Relaxed point defects in Cu2SiSe2Te (Cc)

Each is one defect in a periodic cell, named by the atoms that it adds and removes. Nearby atoms may have rearranged, and its site needn't be the most stable one. Unless it was free, the lattice is the bulk crystal's, which may come from another functional.

One Se vacancy (Cu16Se15Si8Te8, charge -2), loosely relaxed in r2SCAN+rVV10:
47
Lattice="-5.5562 5.9679 6.5641 -5.5562 -5.9679 6.5641 8.047 5.9679 6.4754" pbc="T T T"
Cu -1.123 -0.989 3.15
Cu -0.867 2.852 3.273
Se 1.463 3.107 3.95
Se -2.08 0.946 4.204
Cu 1.461 3.096 6.387
Cu -5.338 2.973 6.609
Si 4.861 4.853 6.619
Cu -2.339 -2.265 6.747
Cu -2.602 0.271 6.831
Si -2.05 4.745 6.926
Si -4.427 -1.251 6.965
Te 0.16 1.028 7.271
Se -3.054 2.63 7.321
Se 3.71 2.99 7.288
Se 0.292 4.945 7.348
Cu -3.243 -0.878 9.031
Cu -3.045 2.821 9.713
Cu 3.791 2.962 9.691
Cu 0.206 4.963 9.755
Si -2.982 7.186 9.831
Si 0.4 1.133 9.892
Si -6.471 1.114 9.979
Si 3.801 7.037 9.965
Te -0.906 -1.004 10.524
Se 2.571 1.029 10.547
Te -4.194 4.98 10.54
Se -4.252 0.924 10.585
Se -0.779 2.952 10.613
Se -0.805 7.001 10.553
Se 2.625 8.904 10.601
Se -7.596 2.989 10.728
Te -7.652 -1.034 10.802
Te 2.647 4.943 10.804
Cu -4.385 1.024 13.024
Cu 2.472 1.07 13.034
Cu -0.55 3.107 13.035
Cu -0.867 6.947 12.988
Si -4.087 4.881 13.161
Te -8.63 1.28 13.825
Se -5.399 3.109 13.787
Se -1.909 4.951 13.842
Se 1.521 10.929 13.777
Te -1.887 1.08 13.91
Se 1.707 3.141 13.91
Te 1.533 6.852 13.917
Cu -5.139 2.913 16.202
Cu -1.992 4.97 16.282

One Se vacancy (Cu16Se15Si8Te8, charge -1, atomic moments summing to 0.6 μB), loosely relaxed in r2SCAN+rVV10:
47
Lattice="-5.5562 5.9679 6.5641 -5.5562 -5.9679 6.5641 8.047 5.9679 6.4754" pbc="T T T"
Cu -1.167 -0.979 3.182
Cu -0.838 2.809 3.258
Se 1.477 3.071 3.95
Se -2.103 0.964 4.235
Cu 1.47 3.069 6.393
Cu -5.356 3.025 6.593
Si 4.828 4.848 6.625
Cu -2.392 -2.253 6.795
Cu -2.58 0.315 6.813
Si -1.952 4.784 6.793
Si -4.523 -1.138 6.961
Se 7.032 4.97 7.242
Te 0.142 1.019 7.286
Se -3.057 2.803 7.324
Se 3.721 2.955 7.292
Se 0.315 4.953 7.321
Cu -3.247 -0.949 9.011
Cu -3.033 2.863 9.73
Cu 3.795 2.946 9.694
Cu 0.217 4.956 9.734
Si 0.396 1.12 9.905
Si -2.971 7.13 9.888
Si -6.435 1.132 9.997
Si 3.784 7.051 9.963
Te -0.91 -1.017 10.536
Se -4.202 0.909 10.538
Se 2.57 1.023 10.556
Se -0.767 2.956 10.604
Te -4.235 4.968 10.581
Se -0.781 6.981 10.553
Se 2.612 8.918 10.606
Te -7.629 -1.056 10.74
Se -7.601 2.985 10.754
Te 2.645 4.939 10.79
Cu -4.374 1.041 12.991
Cu 2.447 1.058 13.03
Cu -0.512 3.109 13.019
Cu -0.85 6.912 12.977
Si -4.101 4.866 13.188
Se -5.418 3.089 13.792
Se -1.903 4.932 13.845
Te -1.89 1.094 13.907
Te -8.661 1.158 13.885
Se 1.736 3.148 13.908
Te 1.573 6.88 13.913
Cu -5.144 2.909 16.201
Cu -2.003 4.971 16.276

One Se vacancy (Cu16Se15Si8Te8, charge -3, atomic moments summing to 0.6 μB), loosely relaxed in r2SCAN+rVV10:
47
Lattice="-5.5562 5.9679 6.5641 -5.5562 -5.9679 6.5641 8.047 5.9679 6.4754" pbc="T T T"
Cu -1.149 -1.024 3.135
Cu -0.914 2.828 3.22
Se 1.383 3.029 4.028
Se -2.111 0.942 4.119
Cu 1.486 3.072 6.431
Cu -5.538 -4.874 6.57
Cu -5.318 2.971 6.559
Si 4.906 4.856 6.621
Si -2.11 4.76 6.917
Si -4.416 -1.146 7.061
Cu -2.547 0.286 7.109
Cu -2.326 -2.131 7.293
Te 0.163 1.026 7.276
Se -3.058 2.602 7.312
Se 3.767 2.963 7.253
Se 0.248 4.93 7.279
Cu -3.297 -0.92 9.273
Cu -3.043 2.811 9.706
Cu 3.805 2.927 9.661
Cu 0.22 4.975 9.672
Si -3.011 7.187 9.809
Si -6.489 1.093 9.93
Si 0.387 1.119 9.892
Si 3.784 7.01 9.881
Se 2.556 1.024 10.544
Te -4.208 4.969 10.521
Se -0.822 6.984 10.506
Te -0.915 -1.02 10.56
Se -4.282 0.94 10.597
Se -0.77 2.964 10.574
Te 2.601 4.947 10.644
Se 2.626 8.891 10.552
Se -7.586 2.932 10.682
Te -7.672 -1.048 10.759
Cu -0.821 6.919 12.93
Cu -4.418 1.025 13.03
Cu -0.504 3.126 12.998
Si -4.076 4.892 13.145
Te -1.88 1.108 13.832
Te -8.598 1.402 13.812
Se -5.392 3.13 13.788
Se -1.894 4.955 13.815
Se 1.58 10.927 13.765
Se 1.735 3.171 13.886
Te 1.6 6.822 13.863
Cu -5.149 2.908 16.198
Cu -2.009 4.975 16.254

One Te vacancy (Cu16Se16Si8Te7, charge -2), loosely relaxed in r2SCAN+rVV10:
47
Lattice="-5.5562 5.9679 6.5641 -5.5562 -5.9679 6.5641 8.047 5.9679 6.4754" pbc="T T T"
Cu -1.043 -1.06 3.257
Cu -0.789 2.906 3.289
Se -2.028 0.976 4.053
Se 1.398 2.944 4.189
Cu -1.745 -2.574 6.336
Cu -2.148 0.967 6.458
Cu -5.256 3.006 6.533
Cu 1.421 3.135 6.557
Si -5.303 -1.144 6.729
Si 4.914 4.819 6.676
Si -2.205 5.215 6.916
Se -3.028 3.005 7.336
Se 3.71 3.006 7.328
Se -3.136 -1.028 7.402
Te 0.271 1.017 7.356
Se 0.145 4.963 7.355
Si -2.989 7.275 9.48
Cu -3.052 2.903 9.719
Cu 3.763 2.889 9.711
Cu 0.102 5.032 9.738
Cu 0.416 8.791 9.743
Cu -3.291 -1.036 9.824
Si 0.384 1.097 9.947
Si 3.826 7.057 9.945
Si -6.404 1.018 10.019
Se 2.601 0.957 10.505
Te -0.82 -1.074 10.647
Se -4.213 1.016 10.634
Se -7.602 2.885 10.646
Se -0.78 2.947 10.601
Te 2.538 4.917 10.625
Te -4.154 5.03 10.59
Se -0.881 7.006 10.598
Se 2.66 8.903 10.588
Te -7.627 -1.063 10.725
Cu 2.074 0.977 12.787
Cu -4.364 0.915 13.04
Cu -0.603 3.01 12.997
Cu -0.935 6.954 12.979
Si -4.045 4.842 13.15
Se -1.858 4.912 13.826
Te -1.908 1.009 13.907
Se -5.214 2.998 13.89
Se 1.627 2.961 13.915
Te 1.494 6.973 13.896
Se 1.565 10.883 13.854
Cu -1.939 4.926 16.219

One Te vacancy (Cu16Se16Si8Te7, charge -1, atomic moments summing to 0.7 μB), relaxed in r2SCAN+rVV10:
47
Lattice="-5.5562 5.9679 6.5641 -5.5562 -5.9679 6.5641 8.047 5.9679 6.4754" pbc="T T T"
Cu -1.056 -1.045 3.254
Cu -0.813 2.919 3.31
Se -2.039 0.986 4.06
Se 1.419 2.885 4.088
Cu -1.727 -2.496 6.303
Cu -2.16 0.998 6.457
Cu -5.282 3.037 6.528
Cu 1.444 3.121 6.481
Si -5.307 -1.134 6.727
Si 4.907 4.832 6.671
Si -2.148 5.202 6.945
Se -3.053 3.049 7.342
Se 3.705 2.998 7.296
Se 0.179 4.956 7.322
Se -3.142 -0.997 7.401
Te 0.261 1.032 7.353
Si -2.965 7.091 9.58
Cu -3.032 2.877 9.717
Cu 3.765 2.872 9.685
Cu 0.134 5.001 9.708
Cu 0.408 8.796 9.748
Cu -3.293 -1.042 9.819
Si 0.386 1.099 9.947
Si 3.818 7.067 9.938
Si -6.404 1.038 10.016
Se 2.599 0.963 10.514
Te -0.827 -1.068 10.646
Se -4.214 1.004 10.628
Se -7.608 2.896 10.636
Se -0.776 2.949 10.603
Te 2.566 4.912 10.621
Te -4.173 4.966 10.629
Se -0.85 6.967 10.59
Se 2.648 8.909 10.588
Te -7.635 -1.035 10.775
Cu 2.042 1.005 12.794
Cu -4.361 0.935 13.03
Cu -0.603 3.015 12.998
Cu -0.934 6.933 12.983
Si -4.053 4.842 13.203
Se -1.859 4.912 13.846
Te -1.91 1.014 13.904
Se -5.231 2.991 13.901
Se 1.611 2.984 13.937
Te 1.49 6.985 13.887
Se 1.552 10.907 13.861
Cu -1.928 4.932 16.242

One Cu vacancy (Cu15Se16Si8Te8, charge -1), loosely relaxed in r2SCAN+rVV10:
47
Lattice="-5.5562 5.9679 6.5641 -5.5562 -5.9679 6.5641 8.047 5.9679 6.4754" pbc="T T T"
Cu -1.139 -0.922 3.232
Se -2.035 1.152 4.014
Se 1.291 2.906 4.008
Cu -2.195 1 6.398
Cu 1.475 3.075 6.388
Cu -5.328 3.087 6.518
Si -5.342 -1.149 6.724
Si 4.878 4.847 6.665
Si -1.922 4.853 6.662
Se -3.141 -0.989 7.321
Se 3.698 3.001 7.308
Se 0.267 4.951 7.307
Se 7.063 4.976 7.282
Te 0.245 1.036 7.36
Se -3.085 3.015 7.362
Cu -3.296 -1.046 9.745
Cu 3.797 2.876 9.713
Cu 0.146 4.973 9.708
Cu 0.392 8.847 9.726
Cu -3 2.884 9.755
Si -6.423 1.091 10.01
Si 0.415 1.105 9.952
Si -2.998 7.12 9.984
Si 3.835 7.086 9.956
Te -0.85 -1.044 10.631
Se -4.214 1.002 10.588
Se 2.607 0.987 10.577
Se -7.568 2.97 10.647
Se -0.756 2.95 10.611
Te 2.569 4.935 10.61
Se -0.805 6.966 10.588
Se 2.625 8.925 10.588
Te -7.529 -1.133 10.659
Te -4.223 4.934 10.654
Cu -4.317 0.977 12.99
Cu 2.423 1.056 12.984
Cu -7.5 3.077 13.049
Cu -0.618 3.071 13.012
Cu -0.923 6.945 12.991
Si -4.067 4.844 13.246
Te -8.717 1.026 13.942
Te -1.904 1.042 13.909
Se -5.247 2.996 13.889
Se -1.882 4.945 13.875
Te 1.5 7.01 13.883
Se 1.568 3.048 13.971
Cu -1.913 4.963 16.31

One Si vacancy (Cu16Se16Si7Te8, charge -4), relaxed in r2SCAN+rVV10:
47
Lattice="-5.5562 5.9679 6.5641 -5.5562 -5.9679 6.5641 8.047 5.9679 6.4754" pbc="T T T"
Cu -1.128 -1.002 3.2
Se 1.324 2.977 4.039
Se -2.108 1.009 4.054
Cu 1.495 3.088 6.43
Cu -2.145 0.854 6.484
Cu -5.418 2.949 6.559
Si 4.933 4.845 6.684
Si -1.994 4.865 6.706
Se -3.204 -1.02 7.33
Se -3.093 2.943 7.305
Se 3.721 3.016 7.324
Se 0.226 4.947 7.303
Te 0.28 1.053 7.37
Cu -6.504 -3.135 9.597
Cu -3.261 -0.977 9.65
Cu -3.025 2.866 9.715
Cu 3.735 3.03 9.746
Cu 0.262 4.985 9.712
Si -6.473 1.188 9.847
Cu 0.404 8.858 9.778
Si 3.725 6.952 9.91
Si 0.417 1.121 9.963
Si -3.01 7.132 9.965
Se -4.283 1.018 10.583
Se 2.604 1.031 10.578
Se -0.769 2.963 10.578
Se -0.824 6.962 10.607
Se 2.658 8.893 10.59
Te -7.614 -1.031 10.672
Te -0.871 -1.031 10.657
Se -7.604 2.975 10.729
Te -4.23 4.936 10.66
Te 2.547 4.991 10.831
Cu -4.328 0.946 12.971
Cu 2.359 1.113 13.043
Cu -0.577 2.997 13.035
Cu -0.804 6.987 13.065
Cu -7.429 3.208 13.158
Si -4.024 4.847 13.275
Se 1.614 3.184 13.774
Se -1.831 4.935 13.837
Se 1.568 10.918 13.836
Te -1.911 1.019 13.855
Te -8.73 1.12 13.937
Se -5.168 2.983 13.92
Te 1.604 6.757 13.879
Cu -2.009 4.974 16.262

One Si vacancy (Cu16Se16Si7Te8, charge -3, atomic moments summing to 0.8 μB), loosely relaxed in r2SCAN+rVV10:
47
Lattice="-5.5562 5.9679 6.5641 -5.5562 -5.9679 6.5641 8.047 5.9679 6.4754" pbc="T T T"
Cu -1.115 -1.007 3.191
Se -2.093 1.006 4.043
Se 1.316 2.972 4.032
Cu 1.483 3.101 6.422
Cu -2.144 0.864 6.472
Cu -1.911 -2.757 6.55
Cu -5.413 2.967 6.557
Si 4.895 4.835 6.677
Si -1.966 4.857 6.708
Se -3.095 2.959 7.321
Se 3.703 2.998 7.323
Se 0.251 4.963 7.318
Se -3.167 -1.006 7.365
Te 0.276 1.051 7.35
Cu -6.498 -3.133 9.591
Cu -3.26 -0.966 9.705
Cu -3.02 2.877 9.727
Cu 3.72 3.001 9.735
Cu 0.269 4.974 9.728
Cu 0.409 8.849 9.752
Si -6.465 1.18 9.861
Si 3.728 6.965 9.935
Si 0.409 1.127 9.955
Si -2.995 7.128 9.968
Te -0.854 -1.038 10.634
Se -4.272 1.029 10.603
Se 2.592 1.011 10.575
Se -0.769 2.967 10.599
Se -0.808 6.959 10.606
Se 2.647 8.903 10.59
Te -7.613 -1.03 10.68
Se -7.617 2.975 10.698
Te -4.221 4.949 10.659
Te 2.574 4.976 10.823
Cu -4.317 0.97 12.989
Cu 2.353 1.102 13.035
Cu -0.564 2.978 13.047
Cu -0.814 6.981 13.06
Si -4.029 4.845 13.266
Se 1.64 3.185 13.763
Se -1.834 4.923 13.835
Se 1.529 10.915 13.82
Te -1.908 1.017 13.885
Te -8.734 1.087 13.939
Se -5.216 2.995 13.902
Te 1.586 6.797 13.886
Cu -2.002 4.968 16.256

One interstitial Se atom (Cu16Se17Si8Te8, charge -2), loosely relaxed in r2SCAN+rVV10:
49
Lattice="-5.5562 5.9679 6.5641 -5.5562 -5.9679 6.5641 8.047 5.9679 6.4754" pbc="T T T"
Cu -1.233 -0.959 3.195
Se -2.065 1.093 4.032
Se 1.393 2.991 4.14
Cu -5.242 3.397 6.347
Cu -2.411 1.061 6.381
Cu 1.452 3.073 6.545
Si -1.763 4.944 6.733
Si 4.852 4.854 6.653
Si -5.229 -1.135 6.805
Se -3.049 -0.99 7.35
Se 3.772 2.963 7.27
Se -3.083 3.149 7.262
Se 7.021 5.03 7.292
Te -0.04 1.14 7.393
Te -6.187 1.231 7.388
Se 0.368 4.989 7.449
Cu -3.045 2.94 9.624
Cu 3.726 2.918 9.659
Cu 0.303 8.833 9.729
Cu -6.381 -2.952 9.823
Cu -3.241 -0.977 9.758
Cu 0.186 5.011 9.829
Si 0.314 1.225 9.89
Si -6.359 1.155 9.963
Si -3.064 7.065 10.022
Si 3.784 7.117 9.958
Te -4.364 4.947 10.526
Se 2.572 8.987 10.492
Te -0.828 -0.982 10.649
Se -4.182 1.049 10.639
Se 2.516 1.075 10.589
Se -7.625 2.958 10.601
Se -0.846 3.024 10.617
Se -0.857 6.978 10.643
Te 2.596 4.964 10.696
Te -7.66 -0.934 10.751
Cu -1.476 3.083 12.863
Si -3.564 3.967 12.865
Cu -4.471 1.049 13.031
Cu 2.534 0.979 12.96
Cu -7.573 3.049 12.962
Cu -0.514 7.024 13.009
Se -5.417 3.045 13.926
Se 1.712 2.995 13.897
Se -3.128 5.95 13.949
Te -2.004 0.936 13.973
Te -8.684 1.051 13.991
Se -0.733 4.904 14.149
Cu -2.248 5.026 16.048

One interstitial Se atom (Cu16Se17Si8Te8, charge -1, atomic moments summing to 0.7 μB), loosely relaxed in r2SCAN+rVV10:
49
Lattice="-5.5562 5.9679 6.5641 -5.5562 -5.9679 6.5641 8.047 5.9679 6.4754" pbc="T T T"
Cu -1.243 -0.968 3.208
Se -2.066 1.083 4.053
Se 1.381 2.978 4.147
Cu -2.436 1.06 6.408
Cu -5.269 3.348 6.357
Cu 1.435 3.093 6.548
Si 4.875 4.843 6.644
Si -1.773 4.943 6.742
Si -5.238 -1.152 6.792
Se 3.76 2.982 7.282
Se -3.098 3.155 7.269
Se 7.036 5.011 7.303
Se -3.058 -1.007 7.353
Te -6.237 1.198 7.393
Te -0.057 1.151 7.407
Se 0.368 5.022 7.431
Cu -3.079 2.919 9.623
Cu 3.737 2.919 9.671
Cu 0.353 8.842 9.726
Cu -6.39 -2.969 9.815
Cu -3.249 -0.999 9.757
Cu 0.174 5.009 9.81
Si 0.294 1.202 9.904
Si -6.375 1.149 9.972
Si -3.045 7.076 10.026
Si 3.789 7.119 9.962
Te -4.359 4.931 10.535
Se 2.613 9.016 10.482
Te -0.831 -1.003 10.641
Se -4.193 1.028 10.621
Se 2.5 1.087 10.595
Se -7.625 2.953 10.625
Se -0.873 3.023 10.59
Se -0.837 6.989 10.626
Te 2.583 4.96 10.688
Te -7.642 -0.943 10.768
Cu -1.467 3.099 12.835
Si -3.565 4.044 12.87
Cu 2.536 0.964 12.968
Cu -4.41 1.069 13.005
Cu -7.531 3.05 12.986
Cu -0.579 7.026 13
Se -5.36 3.048 13.915
Se 1.701 2.976 13.891
Te -1.97 0.929 13.969
Te -8.678 1.05 13.994
Se -3.144 6.003 13.95
Se -0.743 4.89 14.114
Cu -2.185 5.092 16.049

One interstitial Te atom (Cu16Se16Si8Te9, charge -2), loosely relaxed in r2SCAN+rVV10:
49
Lattice="-5.5562 5.9679 6.5641 -5.5562 -5.9679 6.5641 8.047 5.9679 6.4754" pbc="T T T"
Cu -1.026 -1.022 3.127
Cu -0.764 2.777 3.059
Se -2.032 0.935 3.961
Se 1.278 2.939 4.246
Cu -2.169 1.043 6.316
Cu -5.454 -5.022 6.446
Si -5.356 -1.16 6.648
Cu -5.274 3.018 6.601
Cu 1.248 3.18 6.593
Si 4.785 4.819 6.634
Si -2.121 5.045 6.687
Se -3.229 -0.839 7.343
Te 0.198 0.984 7.35
Se -3.032 2.967 7.344
Se 3.527 3.034 7.274
Se 0.074 5.06 7.396
Cu -1.948 -2.781 7.716
Te -3.827 6.151 8.528
Cu 3.684 2.756 9.629
Si -2.498 8.03 9.578
Cu -3.081 2.803 9.738
Cu -3.368 -1.082 9.758
Cu 0.098 5.032 9.788
Si -6.425 0.972 9.872
Si 0.278 1.104 9.904
Si 3.809 7.032 9.913
Cu 0.484 8.768 10.057
Se -7.597 2.886 10.218
Se 2.456 0.91 10.479
Te -7.564 -1.223 10.571
Te -0.9 -1.049 10.646
Se -4.283 0.947 10.626
Se -0.839 2.961 10.596
Te 2.556 4.862 10.554
Se 2.749 8.883 10.67
Se -0.829 6.949 10.813
Te -4.338 4.682 10.983
Te -8.471 1.5 12.66
Cu -4.433 0.985 13.005
Cu -0.722 3.022 12.997
Cu -1.02 6.979 13.167
Si -4.064 4.757 13.42
Se 1.553 2.934 13.741
Se 1.437 10.877 13.729
Te 1.459 6.935 13.8
Te -1.978 1.005 13.889
Se -1.855 4.91 13.932
Se -5.149 2.933 14.201
Cu -1.941 4.928 16.297

One interstitial Te atom (Cu16Se16Si8Te9, charge -1, atomic moments summing to 0.8 μB), loosely relaxed in r2SCAN+rVV10:
49
Lattice="-5.5562 5.9679 6.5641 -5.5562 -5.9679 6.5641 8.047 5.9679 6.4754" pbc="T T T"
Cu -1.037 -1.03 3.124
Cu -0.741 2.79 3.062
Se -2.023 0.945 3.954
Se 1.287 2.988 4.265
Cu -2.164 1.084 6.307
Cu -5.431 -5.013 6.462
Si -5.373 -1.161 6.634
Cu -5.3 3.041 6.591
Cu 1.276 3.18 6.633
Si 4.773 4.829 6.634
Si -2.096 5.024 6.675
Se 6.975 4.926 7.16
Se -3.216 -0.839 7.269
Se -3.059 2.981 7.347
Se 3.554 3.022 7.28
Te 0.188 0.994 7.352
Se 0.091 5.068 7.386
Cu -2.001 -2.786 7.784
Te -3.85 6.107 8.581
Cu 3.717 2.778 9.639
Si -2.574 7.961 9.634
Cu -3.305 -1.117 9.665
Cu -3.064 2.771 9.745
Cu 0.087 5.035 9.77
Si -6.418 0.965 9.858
Si 0.303 1.129 9.907
Si 3.814 7.044 9.906
Cu 0.476 8.772 10.063
Se -7.574 2.879 10.266
Se 2.478 0.934 10.483
Te 2.553 4.878 10.542
Te -7.568 -1.216 10.571
Te -0.875 -1.032 10.64
Se -4.262 0.896 10.587
Se -0.831 2.972 10.601
Se 2.742 8.89 10.659
Se -0.849 6.955 10.79
Te -4.366 4.613 11.006
Te -8.448 1.493 12.694
Cu -4.434 1.001 12.971
Cu -0.72 3.023 12.999
Cu -1.026 6.955 13.154
Si -4.089 4.761 13.442
Se 1.552 2.935 13.747
Te 1.454 6.942 13.785
Te -1.987 1.015 13.882
Se -1.87 4.901 13.929
Se -5.186 2.924 14.203
Cu -1.944 4.941 16.3

One interstitial Te atom (Cu16Se16Si8Te9, charge -3, atomic moments summing to 0.7 μB), loosely relaxed in r2SCAN+rVV10:
49
Lattice="-5.5562 5.9679 6.5641 -5.5562 -5.9679 6.5641 8.047 5.9679 6.4754" pbc="T T T"
Cu -0.804 -0.829 2.944
Cu -0.759 2.676 3.016
Se -2.055 0.904 4.023
Se 1.29 2.954 4.169
Cu -5.183 -4.889 6.305
Cu -2.186 0.999 6.398
Cu 1.253 3.086 6.527
Si 4.746 4.774 6.593
Si -5.381 -1.111 6.697
Cu -5.328 3.005 6.662
Si -2.107 4.999 6.682
Se 6.96 4.994 6.979
Se 3.514 2.974 7.235
Se -3.25 -0.875 7.424
Te 0.21 0.927 7.389
Se -3.059 2.945 7.375
Se 0.109 4.965 7.384
Cu -1.922 -2.814 7.654
Te -3.963 6.15 8.393
Si -2.549 7.973 9.47
Cu 3.671 2.868 9.608
Cu -3.161 2.866 9.779
Cu 0.053 4.972 9.767
Cu -3.499 -0.937 9.851
Si 0.296 1.083 9.935
Si 3.793 7.011 9.935
Se -7.596 3.172 9.977
Si -6.654 1.084 10.21
Cu 0.423 8.72 10.152
Se 2.522 0.926 10.412
Te -7.551 -1.331 10.566
Te -0.972 -1.059 10.615
Se -0.874 2.914 10.62
Te 2.497 4.889 10.593
Se -4.405 1.055 10.718
Se 2.708 8.845 10.717
Se -0.922 6.88 10.756
Te -4.256 4.815 11.055
Te -8.108 1.508 12.436
Cu -0.705 3.012 13.021
Cu -4.406 0.954 13.096
Cu -0.953 6.943 13.131
Si -4.026 4.684 13.487
Se 1.595 2.908 13.696
Te -1.958 0.98 13.911
Se -1.813 4.894 13.977
Te 1.459 6.932 13.955
Se -5.122 2.897 14.295
Cu -1.929 4.857 16.345

One interstitial Cu atom (Cu17Se16Si8Te8, charge +1), relaxed in r2SCAN+rVV10:
49
Lattice="-5.5562 5.9679 6.5641 -5.5562 -5.9679 6.5641 8.047 5.9679 6.4754" pbc="T T T"
Cu 0.263 0.83 2.291
Cu -1.072 -1.047 3.195
Cu -0.839 2.861 3.22
Se -2.061 0.972 4.075
Se 1.409 2.954 4.073
Cu -2.151 0.965 6.479
Cu -5.302 3.045 6.48
Cu 1.48 3.066 6.475
Si 4.852 4.832 6.644
Si -5.303 -1.119 6.71
Si -1.904 4.785 6.686
Se -3.123 -1.023 7.338
Se 3.717 2.975 7.301
Se 0.273 4.942 7.311
Te 0.257 1.028 7.359
Se -3.09 2.97 7.355
Cu -3.254 -0.994 9.734
Cu -2.965 2.831 9.736
Cu 3.79 2.882 9.689
Cu 0.147 4.963 9.707
Cu 0.397 8.846 9.735
Si 0.408 1.102 9.949
Si 3.791 7.07 9.919
Si -6.372 1.101 9.977
Si -2.958 7.075 9.98
Se 2.609 0.99 10.528
Te -0.832 -1.047 10.629
Se -4.195 0.993 10.616
Se -7.574 2.931 10.629
Se -0.748 2.948 10.606
Te 2.57 4.913 10.604
Se -0.771 6.962 10.589
Se 2.637 8.92 10.57
Te -7.628 -1.043 10.667
Te -4.174 4.89 10.661
Cu 2.453 0.991 12.889
Cu -4.335 0.971 13.008
Cu -0.713 3.041 12.996
Cu -7.443 3.12 13.007
Cu -0.911 6.938 12.972
Si -4.074 4.828 13.281
Se 1.534 3.012 13.838
Se -1.876 4.944 13.841
Se 1.51 10.887 13.792
Te -8.64 1.042 13.914
Te -1.915 1.014 13.904
Se -5.243 2.981 13.909
Te 1.507 6.993 13.871
Cu -2.003 4.954 16.236

One interstitial Si atom (Cu16Se16Si9Te8, charge +2), relaxed in r2SCAN+rVV10:
49
Lattice="-5.5562 5.9679 6.5641 -5.5562 -5.9679 6.5641 8.047 5.9679 6.4754" pbc="T T T"
Cu -1.102 -0.988 3.181
Cu -0.817 2.908 3.24
Se -2.029 1.022 4.037
Se 1.427 2.946 4.057
Cu -2.287 0.965 6.389
Cu 1.452 2.974 6.443
Cu -5.334 3.053 6.502
Si 4.925 4.925 6.621
Si -2.008 4.829 6.695
Si -5.323 -1.135 6.878
Se 3.811 2.96 7.234
Se 0.235 5.011 7.218
Te 0.14 0.901 7.265
Se -3.114 -1.029 7.368
Se -3.112 2.967 7.365
Si 1.594 3.177 8.784
Cu -3.026 2.867 9.74
Cu 3.787 2.871 9.716
Cu 0.246 4.962 9.688
Cu 0.382 8.907 9.74
Cu -3.24 -0.989 9.752
Si 0.457 1.221 9.913
Si 3.843 7.167 9.901
Si -6.422 1.13 10.016
Si -2.972 7.047 9.977
Te -0.813 -0.958 10.62
Se -4.226 1 10.595
Te -4.238 4.909 10.627
Se -0.766 6.971 10.554
Se 2.615 8.943 10.59
Te -7.637 -1.041 10.686
Se 2.649 0.953 10.662
Se -7.582 2.985 10.663
Se -0.842 3.001 10.669
Te 2.665 5.024 10.741
Cu -0.9 6.85 12.928
Cu 2.48 0.994 13.039
Cu -4.318 1.051 12.97
Cu -7.483 3.067 13.046
Cu -0.701 3.107 13.042
Si -4.074 4.784 13.195
Se 1.534 10.909 13.839
Te -1.929 1.046 13.893
Se -5.267 2.994 13.919
Se 1.525 2.992 13.893
Se -1.916 4.96 13.888
Te 1.479 7.005 13.913
Te -8.701 1.046 13.964
Cu -1.999 4.971 16.28

One interstitial Si atom (Cu16Se16Si9Te8, charge +1, atomic moments summing to 0.6 μB), relaxed in r2SCAN+rVV10:
49
Lattice="-5.5562 5.9679 6.5641 -5.5562 -5.9679 6.5641 8.047 5.9679 6.4754" pbc="T T T"
Cu -1.107 -0.991 3.187
Cu -0.812 2.896 3.254
Se -2.05 1.014 4.035
Se 1.443 2.972 4.049
Cu -2.277 0.954 6.389
Cu 1.489 2.958 6.437
Cu -5.352 3.052 6.501
Si 4.945 4.9 6.587
Si -2.043 4.832 6.666
Si -5.29 -1.127 6.898
Te 0.149 0.888 7.221
Se 3.866 2.945 7.205
Se 0.182 4.967 7.222
Se -3.124 2.96 7.349
Se -3.087 -1.025 7.408
Si 1.595 3.221 8.775
Cu -3.03 2.866 9.73
Cu 3.786 2.862 9.706
Cu 0.169 4.926 9.715
Cu -3.184 -0.95 9.796
Si 0.534 1.373 9.848
Si 3.815 7.127 9.911
Si -6.432 1.125 10.025
Si -2.971 7.06 9.98
Se -0.761 6.99 10.531
Te -0.752 -0.886 10.602
Se -4.237 1.012 10.608
Te -4.237 4.91 10.604
Se 2.608 8.928 10.585
Te -7.656 -1.05 10.663
Se 2.677 0.946 10.679
Se -7.585 2.986 10.676
Se -0.887 3.005 10.731
Te 2.635 4.999 10.775
Cu -0.879 6.832 12.9
Cu -4.324 0.982 12.989
Cu 2.47 1.008 13.046
Cu -7.481 3.065 13.064
Cu -0.715 3.105 13.095
Si -4.095 4.773 13.171
Se 1.543 10.918 13.847
Te -1.925 1.017 13.901
Se -5.253 2.96 13.9
Se 1.529 3.006 13.909
Se -1.944 4.972 13.881
Te 1.485 6.996 13.924
Te -8.72 1.05 13.968
Cu -5.183 2.976 16.289
Cu -2.015 4.958 16.271

Se in place of one Cu atom (Cu15Se17Si8Te8, charge +1), loosely relaxed in r2SCAN+rVV10:
48
Lattice="-5.5562 5.9679 6.5641 -5.5562 -5.9679 6.5641 8.047 5.9679 6.4754" pbc="T T T"
Cu -1.064 -0.998 3.332
Cu -0.76 2.876 3.302
Se -2.042 1.022 4.077
Se 1.47 2.94 4.077
Cu -2.258 0.979 6.452
Cu 1.428 3.024 6.457
Cu -5.317 3.084 6.527
Si 4.82 4.856 6.649
Si -5.291 -1.077 6.73
Si -1.886 4.867 6.769
Se -3.122 -1.039 7.348
Te 0.15 1.019 7.322
Se 3.672 3.016 7.307
Se 0.312 4.945 7.328
Se -3.083 3.015 7.372
Cu -3.249 -0.993 9.739
Cu 3.909 3.01 9.667
Cu 0.156 4.978 9.716
Cu 0.414 8.855 9.737
Cu -2.993 2.888 9.755
Si 0.389 1.112 9.935
Si 3.825 7.083 9.924
Si -6.345 1.1 10.012
Si -2.876 7.074 10.015
Se 2.692 1 10.067
Te -0.82 -1.05 10.629
Se -4.165 1.007 10.626
Se -0.756 2.97 10.599
Te 2.576 4.94 10.623
Se 2.644 8.913 10.607
Te -7.58 -1.04 10.738
Se -7.525 2.945 10.696
Te -4.176 4.942 10.677
Se -0.71 6.972 10.665
Se 1.904 0.974 12.447
Cu -4.339 0.991 13.011
Cu -0.732 3.126 12.98
Cu -0.916 6.977 13.044
Cu -7.497 3.012 13.109
Si -4.119 4.861 13.253
Se -1.918 4.977 13.838
Te -1.918 1.066 13.902
Se -5.252 2.997 13.919
Te 1.498 7.026 13.906
Se 1.464 10.86 13.947
Te -8.704 0.997 14.044
Se 1.449 3.165 13.98
Cu -1.899 4.844 16.215
